Relaxed structures from a DFT study of these cases:
- an O vacancy with added N near the interface of amorphous Al2O3 on bixbyite In2O3(001)
- an O vacancy near the interface of amorphous Al2O3 on bixbyite In2O3(001)

They can include metastable forms and reference structures, such as a clean host or a free molecule. Learned potentials proposed many of the starting structures, and made any amorphous part.

A periodic cell (Al44In48NO137, charge +3), relaxed in r2SCAN:
230
Lattice="10.1571 0 0 0 10.1571 0 0 0 26.5713" pbc="T T T"
O 6.659 4.117 0.046
O 2.051 4.543 0.188
O 3.903 9.417 0.3
In 2.667 7.75 0.94
In 0.143 4.961 1.04
In 7.919 2.708 1.139
In 0.221 9.807 1.073
In 5.292 0.537 1.247
In 2.745 2.78 1.192
In 5.322 5.416 1.193
In 7.619 7.733 1.163
O 9.324 1.236 2.068
O 1.22 6.428 2.107
O 6.325 9.087 2.125
O 4.244 3.996 2.197
O 4.007 6.768 2.298
O 1.736 9.139 2.396
O 3.677 1.314 2.519
O 8.792 4.146 2.465
O 6.779 6.304 2.496
O 9.091 8.649 2.461
O 6.526 1.734 2.595
O 1.396 3.63 2.607
In 7.839 0.115 3.313
In 2.685 5.227 3.287
In 0.498 7.741 3.636
In 5.525 7.731 3.642
In 4.938 2.654 3.742
In 10.01 2.672 3.653
In 2.682 0.134 3.965
In 7.802 5.209 4.029
O 4.019 8.702 4.731
O 8.768 1.257 4.845
O 1.37 1.692 4.796
O 6.461 3.659 4.806
O 1.747 6.332 4.849
O 9.121 6.79 4.776
O 6.805 9.174 4.833
O 3.671 4.119 4.874
O 9.225 4.011 5.233
O 6.334 6.421 5.213
O 1.269 9.094 5.189
O 4.117 1.313 5.255
In 0.172 0.479 6.187
In 2.702 2.682 6.187
In 7.798 2.676 6.194
In 5.237 4.879 6.199
In 0.173 5.562 6.181
In 2.689 7.757 6.178
In 7.77 7.761 6.17
In 5.248 9.942 6.172
O 6.357 1.336 7.161
O 1.277 4.023 7.18
O 4.118 6.418 7.168
O 9.2 9.104 7.15
O 6.811 4.098 7.536
O 8.746 6.342 7.526
O 3.667 9.18 7.519
O 1.732 1.261 7.556
O 9.126 1.708 7.625
O 4.035 3.64 7.639
O 1.357 6.793 7.615
O 6.438 8.726 7.606
In 7.773 0.144 8.358
In 2.695 5.215 8.367
In 0.512 2.681 8.718
In 5.582 2.671 8.713
In 4.888 7.768 8.698
In 9.965 7.769 8.694
In 7.781 5.226 9.041
In 2.71 0.143 9.057
O 6.424 6.797 9.83
O 1.342 8.734 9.836
O 6.811 1.242 9.936
O 4.044 1.708 9.893
O 9.134 3.653 9.85
O 3.647 6.333 9.923
O 8.736 9.205 9.923
O 1.735 4.122 9.962
O 1.277 1.345 10.33
O 6.369 4.029 10.275
O 9.208 6.435 10.299
O 4.122 9.108 10.301
In 7.784 2.697 11.214
In 0.161 4.894 11.232
In 5.238 5.554 11.205
In 2.679 7.751 11.203
In 7.752 7.773 11.219
In 0.152 9.968 11.236
In 5.234 0.495 11.27
In 2.702 2.671 11.273
O 4.138 4.017 12.192
O 6.312 9.103 12.292
O 9.235 1.375 12.352
O 1.201 6.41 12.392
O 8.736 4.155 12.589
O 6.805 6.341 12.583
O 3.998 6.808 12.641
O 9.102 8.762 12.631
O 1.739 9.115 12.569
O 6.485 1.79 12.658
O 1.368 3.625 12.72
O 3.692 1.271 12.753
In 7.761 0.129 13.356
In 2.693 5.258 13.382
In 4.915 2.752 13.797
In 9.916 2.826 13.786
In 5.533 7.622 13.788
In 0.43 7.811 13.826
In 7.891 5.328 14.117
In 2.739 10.086 14.093
O 3.714 4.216 14.847
O 8.936 7.006 14.886
O 4.273 8.974 14.929
O 6.675 3.637 15.033
O 6.95 9.032 15.013
O 0.923 9.447 15.134
O 8.738 1.209 15.196
O 5.75 1.312 15.245
O 1.248 1.936 15.22
O 6.173 6.205 15.3
O 2.171 6.453 15.338
O 9.316 4.14 15.357
N 2.524 1.634 15.542
Al 7.256 2.104 15.733
Al 5.524 9.842 15.772
Al 7.989 7.992 15.994
Al 9.981 0.198 16.187
Al 6.096 4.767 16.3
Al 3.098 4.996 16.323
O 1.518 4.156 16.607
Al 10.003 4.809 16.843
Al 1.724 7.108 16.927
Al 1.657 2.451 17.035
O 9.091 9.037 16.955
O 4.658 4.137 17.156
O 0.07 6.516 17.333
O 7.571 4.841 17.413
O 7.071 7.567 17.422
O 7.267 2.102 17.483
O 5.664 9.88 17.491
O 0.527 1.167 17.575
O 3.015 6.156 17.736
O 1.426 8.556 17.925
Al 9.806 8.127 18.397
O 9.759 3.906 18.459
Al 7.497 6.242 18.491
O 2.412 2.896 18.599
Al 4.176 3.304 18.641
Al 7.996 3.328 18.582
Al 5.887 8.37 18.58
Al 6.463 0.882 18.653
O 4.166 8.204 18.976
O 4.946 1.819 19.318
O 5.994 6.563 19.328
Al 2.561 8.79 19.277
Al 0.689 0.744 19.352
Al 3.719 6.432 19.423
O 8.784 6.974 19.504
Al 1.068 3.653 19.609
O 6.798 9.509 19.607
O 9.708 9.54 19.632
O 2.396 0.312 19.734
O 6.838 4.015 19.708
O 4.198 4.628 19.766
O 7.699 1.629 19.868
O 2.11 7.31 20.121
O 0.282 2.202 20.287
O 1.824 4.796 20.693
Al 5.877 5.348 20.678
Al 8.198 9.883 20.687
Al 3.938 1.032 20.776
Al 6.503 2.636 20.926
O 4.345 6.406 21.236
Al 8.486 6.848 21.314
O 3.087 2.453 21.525
Al 1.517 6.386 21.505
Al 3.627 4.236 21.552
O 5.587 1.248 21.694
Al 9.35 2.329 21.743
O 5.435 3.958 21.814
O 7.231 5.749 21.764
O 7.837 8.437 21.815
O 3.719 9.531 21.755
O 9.102 0.585 22.035
O 9.976 6.188 22.002
O 7.805 3.038 22.062
Al 3.988 7.784 22.265
O 0.242 3.443 22.634
O 2.34 7.36 22.771
O 1.434 0.957 22.918
Al 1.919 2.817 22.967
Al 6.899 4.239 23.115
O 2.839 4.47 23.12
Al 2.892 0.021 23.182
Al 10.12 0.059 23.415
Al 9.922 5.009 23.431
Al 6.939 8.329 23.398
Al 5.713 1.196 23.465
O 5.212 7.803 23.547
O 0.071 8.551 23.93
O 6.889 10.052 23.998
O 4.079 0.943 24.081
O 6.168 2.745 24.137
O 8.38 4.688 24.158
O 6.039 5.394 24.188
O 7.919 7.336 24.44
O 0.889 5.844 24.515
Al 1.727 7.667 24.523
O 2.499 9.317 24.609
O 1.738 2.998 24.723
O 9.481 1.052 24.786
Al 4.869 6.494 24.931
Al 2.453 4.804 25.009
O 3.15 6.773 25.329
Al 7.911 0.377 25.401
Al 7.458 5.725 25.359
Al 9.415 7.769 25.401
Al 0.487 2.183 25.626
O 4.252 4.588 25.592
Al 3.233 0.435 25.739
Al 5.396 3.2 25.657
O 6.049 6.786 26.301
O 0.884 8.042 26.281
O 8.593 9.157 26.308
O 4.263 1.96 26.423
O 6.915 1.273 26.477
O 8.811 6.335 26.542
O 1.604 1.089 26.562
O 9.642 3.234 26.554

A periodic cell (Al44In48NO137, charge +3), relaxed in r2SCAN:
230
Lattice="10.1571 0 0 0 10.1571 0 0 0 26.5713" pbc="T T T"
O 6.606 4.085 0.048
O 1.976 4.502 0.183
O 3.87 9.417 0.3
In 2.65 7.734 0.931
In 0.107 4.944 1.047
In 7.885 2.685 1.132
In 0.201 9.798 1.07
In 5.266 0.53 1.239
In 2.715 2.777 1.189
In 5.313 5.403 1.219
In 7.592 7.724 1.163
O 9.305 1.221 2.081
O 1.204 6.415 2.111
O 6.301 9.08 2.133
O 4.216 3.99 2.203
O 3.991 6.763 2.312
O 1.719 9.134 2.397
O 3.658 1.314 2.521
O 8.761 4.123 2.475
O 6.766 6.297 2.514
O 9.071 8.636 2.464
O 6.503 1.722 2.599
O 1.38 3.618 2.631
In 7.824 0.106 3.314
In 2.664 5.22 3.292
In 0.486 7.736 3.632
In 4.924 2.652 3.742
In 9.993 2.659 3.659
In 5.512 7.725 3.653
In 2.668 0.132 3.964
In 7.796 5.202 4.04
O 4.014 8.709 4.743
O 1.361 1.688 4.815
O 6.451 3.65 4.824
O 9.116 6.788 4.79
O 6.8 9.17 4.845
O 8.755 1.247 4.861
O 3.665 4.12 4.889
O 1.739 6.332 4.859
O 9.218 4.007 5.249
O 6.335 6.418 5.231
O 1.259 9.09 5.196
O 4.114 1.315 5.263
In 0.168 0.477 6.196
In 2.703 2.684 6.196
In 7.794 2.671 6.206
In 5.236 4.874 6.212
In 0.172 5.561 6.186
In 2.685 7.76 6.178
In 7.772 7.761 6.183
In 5.252 9.953 6.177
O 6.358 1.339 7.199
O 1.278 4.026 7.194
O 4.118 6.422 7.167
O 9.203 9.105 7.18
O 8.758 6.342 7.545
O 3.667 9.188 7.529
O 1.738 1.265 7.574
O 9.128 1.711 7.644
O 6.819 4.098 7.565
O 1.362 6.8 7.627
O 6.445 8.742 7.616
O 4.045 3.639 7.668
In 7.78 0.148 8.387
In 2.699 5.224 8.371
In 0.519 2.678 8.729
In 4.889 7.783 8.688
In 9.978 7.766 8.712
In 5.609 2.682 8.751
In 2.73 0.16 9.067
In 7.809 5.214 9.06
O 6.446 6.817 9.803
O 4.076 1.715 9.931
O 9.154 3.634 9.902
O 3.64 6.376 9.911
O 1.356 8.751 9.862
O 6.841 1.248 9.991
O 1.747 4.117 9.968
O 8.762 9.207 9.955
O 6.42 4.027 10.336
O 9.214 6.417 10.322
O 4.148 9.14 10.32
O 1.293 1.342 10.352
In 5.245 5.6 11.14
In 2.695 7.819 11.225
In 7.773 7.781 11.219
In 5.257 0.51 11.325
In 2.712 2.669 11.268
In 7.84 2.67 11.29
In 0.187 4.874 11.253
In 0.18 9.948 11.278
O 4.129 4.08 12.116
O 1.233 6.436 12.307
O 6.364 9.12 12.312
O 9.297 1.336 12.393
O 6.796 6.332 12.535
O 4.036 6.87 12.594
O 6.508 1.78 12.745
O 8.895 4.054 12.718
O 9.13 8.701 12.697
O 1.728 9.164 12.677
O 3.702 1.311 12.82
O 1.464 3.654 12.752
In 2.724 5.342 13.336
In 7.827 0.092 13.431
In 4.934 2.963 13.696
In 5.538 7.661 13.766
In 0.063 2.633 13.874
In 0.473 7.708 13.857
In 7.88 5.305 14
In 2.666 0.043 14.231
O 3.949 4.59 14.809
O 8.972 6.823 14.92
O 4.247 8.994 14.933
O 6.709 3.676 14.954
O 6.911 8.954 15.04
O 8.889 1.05 15.167
O 1.582 1.645 15.203
O 2.036 6.474 15.197
O 6.339 6.324 15.299
O 6.199 1.246 15.419
N 4.922 1.532 15.355
O 1.095 9.05 15.432
O 9.258 3.656 15.589
Al 7.855 2.471 15.74
Al 5.508 9.762 15.861
Al 7.854 7.762 16.008
Al 10.049 0.004 16.224
Al 6.056 4.813 16.203
Al 3.041 5.114 16.253
O 1.493 4.156 16.413
Al 1.654 7.354 16.732
Al 1.519 2.417 16.817
Al 9.974 4.817 16.838
O 9.021 8.893 16.925
O 4.649 4.159 17.104
O 7.587 4.887 17.271
O 0.114 6.515 17.302
O 7.362 2.18 17.404
O 0.478 1.124 17.536
O 6.983 7.51 17.527
O 3.013 6.337 17.572
O 5.685 9.932 17.555
O 1.342 8.596 18.014
O 2.364 2.86 18.398
O 9.774 3.926 18.427
Al 9.742 8.024 18.393
Al 6.527 0.991 18.617
Al 4.107 3.324 18.558
Al 7.994 3.407 18.594
Al 7.339 6.092 18.612
Al 5.901 8.438 18.671
O 4.142 8.298 18.985
Al 0.665 0.692 19.3
O 4.966 1.918 19.313
Al 3.742 6.483 19.333
Al 2.516 8.78 19.324
Al 1.06 3.594 19.523
O 5.882 6.707 19.463
O 8.715 6.918 19.521
O 7.014 4.473 19.615
O 9.685 9.486 19.641
O 6.863 9.646 19.644
O 2.377 0.323 19.738
O 4.143 4.668 19.658
O 7.618 1.959 19.763
O 2.132 7.258 20.118
O 0.249 2.161 20.221
O 1.79 4.734 20.621
Al 3.897 1.026 20.758
Al 5.842 5.437 20.756
Al 8.259 9.683 20.754
Al 6.405 2.627 20.945
O 4.252 6.321 21.293
Al 8.485 6.747 21.328
O 3.052 2.459 21.475
Al 3.56 4.268 21.465
Al 1.532 6.311 21.498
O 5.542 1.221 21.685
Al 9.286 2.322 21.657
O 5.391 3.945 21.704
O 7.837 8.337 21.848
O 3.683 9.5 21.751
O 7.179 5.761 21.881
O 9.043 0.574 21.999
O 7.748 3.047 22.029
O 9.983 6.119 21.997
Al 3.934 7.749 22.283
O 0.184 3.402 22.582
O 2.281 7.353 22.772
O 1.4 0.939 22.882
Al 1.87 2.812 22.911
O 2.748 4.489 23.044
Al 6.908 4.229 23.136
Al 2.853 0 23.172
Al 10.084 0.06 23.401
Al 9.918 4.96 23.438
Al 6.896 8.259 23.421
Al 5.68 1.158 23.462
O 5.171 7.75 23.549
O 0.027 8.552 23.928
O 6.858 10.007 23.986
O 4.042 0.927 24.068
O 6.129 2.722 24.109
O 8.383 4.646 24.18
O 6.043 5.357 24.2
O 0.85 5.835 24.528
O 7.899 7.304 24.468
Al 1.693 7.659 24.524
O 2.458 9.313 24.607
O 1.678 3.001 24.673
O 9.441 1.045 24.768
Al 4.82 6.396 24.945
Al 2.396 4.785 25.017
O 3.11 6.774 25.347
Al 7.883 0.347 25.392
Al 7.44 5.699 25.367
Al 9.392 7.751 25.407
O 4.188 4.579 25.538
Al 0.449 2.182 25.612
Al 5.338 3.215 25.62
Al 3.2 0.429 25.733
O 6.012 6.75 26.309
O 0.853 8.036 26.284
O 8.57 9.14 26.311
O 4.23 1.957 26.409
O 1.571 1.089 26.546
O 6.892 1.233 26.478
O 9.594 3.207 26.558
O 8.784 6.313 26.562

A periodic cell (Al44In48NO137, charge +4, net moment 1 μB), relaxed in r2SCAN:
230
Lattice="10.1571 0 0 0 10.1571 0 0 0 26.5713" pbc="T T T"
O 6.715 4.131 0.048
O 2.128 4.534 0.155
O 3.904 9.348 0.289
In 0.194 4.943 1.007
In 2.643 7.731 0.976
In 0.223 9.811 1.069
In 7.961 2.713 1.16
In 2.761 2.764 1.173
In 5.311 5.398 1.173
In 7.633 7.718 1.183
In 5.263 0.491 1.277
O 9.325 1.229 2.073
O 1.228 6.411 2.104
O 6.332 9.074 2.132
O 4.267 3.967 2.19
O 4.007 6.743 2.304
O 1.727 9.134 2.401
O 3.673 1.293 2.531
O 8.826 4.146 2.475
O 6.77 6.282 2.495
O 9.099 8.645 2.463
O 6.532 1.713 2.565
O 1.414 3.613 2.589
In 7.845 0.105 3.323
In 2.696 5.201 3.29
In 0.496 7.724 3.639
In 4.948 2.635 3.741
In 10.029 2.671 3.663
In 5.527 7.704 3.651
In 2.68 0.121 3.979
In 7.807 5.192 4.028
O 4.024 8.688 4.734
O 1.374 1.681 4.809
O 6.469 3.633 4.816
O 1.748 6.313 4.844
O 9.121 6.778 4.782
O 6.809 9.159 4.838
O 8.774 1.246 4.854
O 3.681 4.099 4.88
O 9.226 3.996 5.244
O 6.343 6.399 5.222
O 1.268 9.078 5.195
O 4.129 1.3 5.263
In 0.172 0.463 6.195
In 2.713 2.666 6.197
In 7.803 2.659 6.207
In 5.245 4.856 6.209
In 0.176 5.547 6.18
In 2.692 7.738 6.172
In 7.774 7.745 6.179
In 5.257 9.932 6.177
O 6.359 1.322 7.202
O 1.279 4.005 7.182
O 4.118 6.398 7.159
O 9.2 9.091 7.169
O 8.752 6.319 7.536
O 3.667 9.166 7.523
O 1.735 1.249 7.565
O 9.124 1.694 7.645
O 6.814 4.076 7.564
O 1.36 6.779 7.613
O 6.442 8.719 7.612
O 4.045 3.619 7.665
In 7.771 0.132 8.382
In 2.692 5.201 8.361
In 0.511 2.667 8.722
In 9.966 7.741 8.695
In 4.884 7.756 8.68
In 5.599 2.657 8.751
In 2.716 0.13 9.056
In 7.798 5.196 9.056
O 6.428 6.787 9.799
O 1.337 8.726 9.838
O 4.064 1.68 9.93
O 9.133 3.61 9.908
O 3.633 6.342 9.904
O 8.734 9.178 9.935
O 6.823 1.219 10.015
O 1.727 4.104 9.959
O 1.282 1.323 10.336
O 6.404 4.001 10.333
O 9.2 6.401 10.318
O 4.124 9.1 10.32
In 5.232 5.571 11.148
In 2.699 2.654 11.246
In 0.152 4.846 11.249
In 2.664 7.763 11.198
In 7.748 7.761 11.209
In 0.143 9.945 11.229
In 5.229 0.462 11.316
In 7.801 2.662 11.298
O 4.132 4.032 12.109
O 1.203 6.39 12.318
O 6.331 9.089 12.339
O 9.252 1.336 12.357
O 6.785 6.329 12.529
O 3.999 6.828 12.601
O 1.678 9.119 12.611
O 1.415 3.611 12.718
O 8.819 4.059 12.746
O 9.098 8.727 12.662
O 3.671 1.287 12.84
O 6.457 1.719 12.799
In 2.713 5.271 13.329
In 7.806 0.102 13.417
In 4.91 2.858 13.704
In 0.004 2.632 13.848
In 5.506 7.636 13.765
In 0.408 7.688 13.793
In 7.824 5.322 14.054
In 2.609 10.131 14.142
O 3.771 4.263 14.791
O 8.831 6.979 14.869
O 4.212 8.993 14.925
O 6.611 3.466 15.036
O 6.873 9.14 15.113
O 8.843 1.122 15.156
O 1.346 1.434 15.187
O 6.123 6.141 15.187
O 2.114 6.374 15.178
O 1.126 8.936 15.392
O 9.227 3.81 15.544
O 4.54 1.376 15.682
Al 7.96 2.554 15.806
Al 5.407 9.761 15.908
Al 0.066 0.122 16.148
Al 7.97 8.018 16.053
Al 6.033 4.731 16.231
Al 3.033 5.038 16.24
O 1.518 4.03 16.391
N 3.746 1.709 16.605
Al 1.671 7.347 16.645
Al 1.778 2.312 16.815
Al 10.084 4.791 16.842
O 9.133 9.046 16.933
O 4.598 4.21 17.11
O 0.113 6.533 17.191
O 7.513 4.859 17.281
O 7.354 2.166 17.391
O 7.022 7.532 17.451
O 0.614 1.145 17.558
O 2.909 6.256 17.581
O 5.684 9.953 17.575
O 1.43 8.592 17.946
O 9.764 3.984 18.441
Al 9.847 8.083 18.377
O 2.364 2.944 18.495
Al 6.555 1.015 18.629
Al 4.109 3.338 18.567
Al 7.989 3.439 18.6
Al 7.433 6.137 18.581
Al 5.958 8.425 18.696
O 4.178 8.173 18.939
Al 0.741 0.758 19.317
O 5.014 1.968 19.332
Al 3.545 6.421 19.322
Al 2.585 8.809 19.262
Al 1.062 3.651 19.538
O 8.845 6.942 19.474
O 7.063 4.522 19.649
O 4.21 4.714 19.641
O 6.17 6.856 19.599
O 9.782 9.529 19.635
O 6.934 9.677 19.616
O 2.465 0.348 19.697
O 7.649 2 19.757
O 2.076 7.333 20.102
O 0.279 2.208 20.243
O 1.835 4.818 20.614
Al 5.873 5.512 20.736
Al 8.336 9.717 20.721
Al 3.931 1.074 20.753
Al 6.434 2.684 20.931
O 4.25 6.365 21.24
Al 8.472 6.754 21.276
O 3.077 2.498 21.471
Al 3.598 4.313 21.477
Al 1.489 6.379 21.484
O 5.572 1.26 21.666
Al 9.301 2.365 21.669
O 5.419 4.002 21.707
O 3.712 9.531 21.729
O 7.914 8.37 21.811
O 9.074 0.611 21.991
O 7.77 3.106 22.025
O 7.161 5.822 21.951
O 9.958 6.13 21.992
Al 3.945 7.786 22.229
O 0.213 3.429 22.608
O 2.295 7.375 22.743
O 1.438 0.946 22.892
Al 1.908 2.828 22.918
Al 6.866 4.267 23.133
O 2.818 4.486 23.07
Al 2.887 0.003 23.169
Al 10.107 0.08 23.391
Al 5.712 1.168 23.428
Al 9.896 4.982 23.445
Al 6.985 8.307 23.365
O 5.23 7.839 23.48
O 0.036 8.572 23.931
O 6.91 10.037 23.964
O 4.09 0.905 24.073
O 6.177 2.723 24.082
O 8.342 4.687 24.183
O 5.916 5.343 24.282
O 0.879 5.83 24.509
O 7.877 7.321 24.48
Al 1.714 7.628 24.508
O 2.521 9.266 24.588
O 1.742 2.995 24.681
O 9.471 1.074 24.757
Al 4.927 6.683 24.889
Al 2.49 4.79 24.958
O 3.196 6.675 25.24
Al 7.901 0.413 25.376
Al 7.437 5.684 25.417
Al 9.391 7.784 25.403
Al 0.505 2.178 25.598
O 4.304 4.367 25.595
Al 3.238 0.382 25.73
Al 5.56 2.993 25.719
O 6.032 6.812 26.322
O 0.891 8.017 26.263
O 8.577 9.199 26.315
O 6.858 1.396 26.374
O 4.271 1.867 26.447
O 1.609 1.062 26.531
O 9.669 3.217 26.552
O 8.812 6.338 26.557

A periodic cell (Al44In48NO137, charge +3, net moment 2 μB), relaxed in r2SCAN:
230
Lattice="10.1571 0 0 0 10.1571 0 0 0 26.5713" pbc="T T T"
O 6.704 4.137 0.056
O 2.12 4.543 0.162
O 3.898 9.357 0.302
In 0.185 4.952 1.008
In 2.634 7.738 0.979
In 0.213 9.813 1.073
In 7.952 2.722 1.169
In 2.753 2.772 1.18
In 5.303 5.408 1.171
In 7.623 7.726 1.181
In 5.256 0.502 1.29
O 9.317 1.236 2.081
O 1.214 6.419 2.113
O 6.326 9.082 2.139
O 4.259 3.978 2.196
O 3.999 6.752 2.308
O 1.719 9.142 2.41
O 3.664 1.304 2.543
O 8.817 4.158 2.481
O 6.761 6.292 2.497
O 9.089 8.65 2.467
O 6.523 1.723 2.58
O 1.405 3.622 2.595
In 7.839 0.114 3.336
In 2.686 5.212 3.3
In 10.019 2.683 3.675
In 0.488 7.735 3.652
In 5.519 7.716 3.661
In 4.938 2.649 3.756
In 2.669 0.134 3.993
In 7.798 5.207 4.039
O 4.013 8.699 4.742
O 1.365 1.697 4.821
O 6.46 3.649 4.824
O 9.11 6.794 4.793
O 6.798 9.171 4.848
O 8.765 1.262 4.863
O 3.671 4.112 4.887
O 1.738 6.329 4.854
O 6.333 6.414 5.229
O 1.257 9.094 5.205
O 4.117 1.313 5.274
O 9.218 4.013 5.252
In 0.162 0.481 6.216
In 2.701 2.683 6.217
In 7.793 2.677 6.224
In 5.234 4.874 6.226
In 0.164 5.565 6.202
In 2.682 7.754 6.192
In 7.763 7.762 6.199
In 5.245 9.945 6.196
O 6.351 1.338 7.206
O 1.269 4.025 7.198
O 4.107 6.416 7.174
O 9.188 9.109 7.18
O 3.653 9.185 7.535
O 1.723 1.266 7.578
O 6.805 4.096 7.571
O 8.741 6.339 7.551
O 1.345 6.8 7.628
O 6.427 8.734 7.625
O 9.116 1.714 7.658
O 4.035 3.639 7.671
In 7.759 0.152 8.407
In 2.682 5.22 8.392
In 4.869 7.775 8.713
In 9.957 7.766 8.726
In 0.5 2.686 8.753
In 5.583 2.671 8.768
In 2.702 0.151 9.08
In 7.781 5.221 9.077
O 6.414 6.803 9.822
O 4.041 1.705 9.936
O 9.117 3.639 9.922
O 3.619 6.368 9.925
O 1.331 8.746 9.867
O 8.732 9.199 9.946
O 6.797 1.244 10.015
O 1.719 4.118 9.975
O 6.382 4.027 10.331
O 9.187 6.424 10.332
O 4.11 9.126 10.329
O 1.271 1.345 10.352
In 5.213 5.579 11.189
In 2.664 7.803 11.25
In 7.734 7.786 11.235
In 2.692 2.666 11.297
In 7.768 2.692 11.31
In 0.143 4.873 11.272
In 0.144 9.97 11.271
In 5.194 0.496 11.351
O 4.131 4.029 12.156
O 9.213 1.371 12.339
O 1.199 6.423 12.33
O 6.317 9.106 12.317
O 6.776 6.348 12.558
O 3.997 6.83 12.613
O 1.383 3.65 12.729
O 9.092 8.765 12.668
O 1.689 9.166 12.667
O 6.427 1.756 12.791
O 8.789 4.099 12.757
O 3.641 1.297 12.851
In 7.765 0.139 13.408
In 2.704 5.287 13.354
In 10.094 2.671 13.84
In 4.874 2.822 13.805
In 5.503 7.646 13.798
In 0.407 7.726 13.807
In 7.799 5.337 14.104
In 2.609 0.004 14.276
O 3.77 4.306 14.819
O 8.806 7.034 14.849
O 4.235 8.938 14.898
O 1.114 1.458 15.127
O 6.61 3.497 15.067
O 6.845 9.199 15.079
O 8.726 1.133 15.157
O 6.114 6.132 15.236
O 2.068 6.36 15.206
O 1.091 8.931 15.436
O 9.18 3.834 15.588
O 4.745 1.493 15.719
Al 7.916 2.558 15.844
Al 5.345 9.884 15.846
N 3.414 1.256 16.039
Al 7.963 8.121 15.989
Al 0.022 0.182 16.112
Al 5.994 4.717 16.273
Al 3.011 5.022 16.275
O 1.515 3.993 16.416
Al 1.623 7.337 16.661
Al 1.855 2.249 16.753
Al 10.097 4.755 16.868
O 9.114 9.101 16.924
O 4.564 4.183 17.14
O 0.057 6.512 17.196
O 7.355 2.127 17.447
O 7.459 4.821 17.393
O 7.047 7.595 17.379
O 0.641 1.136 17.542
O 5.655 9.898 17.533
O 2.877 6.238 17.612
O 1.391 8.563 17.982
Al 7.506 6.256 18.423
Al 9.805 8.15 18.371
O 2.393 2.89 18.487
O 9.739 3.965 18.482
Al 6.505 0.922 18.621
Al 4.126 3.301 18.591
Al 7.983 3.352 18.639
Al 5.898 8.376 18.616
O 4.156 8.151 18.953
Al 0.732 0.75 19.297
O 4.975 1.871 19.303
Al 3.564 6.399 19.339
Al 2.563 8.781 19.272
O 6.107 6.649 19.388
Al 1.086 3.615 19.526
O 8.813 6.967 19.455
O 6.832 9.56 19.604
O 9.718 9.566 19.62
O 2.438 0.314 19.721
O 6.832 4.087 19.73
O 4.171 4.656 19.696
O 7.708 1.728 19.838
O 2.084 7.308 20.126
O 0.292 2.193 20.257
O 1.812 4.784 20.635
Al 3.929 1.047 20.742
Al 5.854 5.403 20.659
Al 8.242 9.864 20.673
Al 6.465 2.678 20.9
O 4.299 6.388 21.201
Al 8.464 6.816 21.262
O 3.071 2.464 21.497
Al 3.598 4.263 21.504
Al 1.488 6.356 21.489
O 5.571 1.261 21.664
Al 9.31 2.35 21.683
O 3.714 9.528 21.74
O 5.396 3.986 21.792
O 7.175 5.79 21.822
O 7.88 8.427 21.786
O 9.083 0.607 22.023
O 7.774 3.074 22.045
O 9.945 6.159 21.986
Al 3.953 7.779 22.206
O 0.207 3.429 22.628
O 2.313 7.35 22.749
O 1.438 0.943 22.924
Al 1.896 2.816 22.932
Al 6.838 4.26 23.105
O 2.802 4.479 23.081
Al 2.894 0.003 23.175
Al 6.975 8.345 23.348
Al 10.104 0.073 23.398
Al 5.706 1.19 23.422
Al 9.88 4.995 23.426
O 5.226 7.851 23.476
O 0.046 8.565 23.937
O 6.897 10.058 23.975
O 4.091 0.91 24.086
O 6.181 2.725 24.105
O 8.32 4.71 24.155
O 5.911 5.36 24.268
O 0.867 5.829 24.507
O 7.868 7.342 24.457
Al 1.715 7.626 24.502
O 2.526 9.263 24.595
O 1.742 2.992 24.698
O 9.471 1.065 24.778
Al 4.92 6.698 24.878
Al 2.479 4.789 24.959
O 3.19 6.676 25.251
Al 7.891 0.42 25.384
Al 7.424 5.703 25.392
Al 9.384 7.787 25.397
Al 0.498 2.177 25.605
O 4.296 4.37 25.596
Al 3.236 0.386 25.734
Al 5.552 3 25.728
O 6.025 6.821 26.315
O 0.883 8.02 26.271
O 8.566 9.198 26.316
O 6.856 1.395 26.398
O 1.604 1.064 26.543
O 4.265 1.876 26.459
O 8.798 6.345 26.544
O 9.662 3.222 26.557
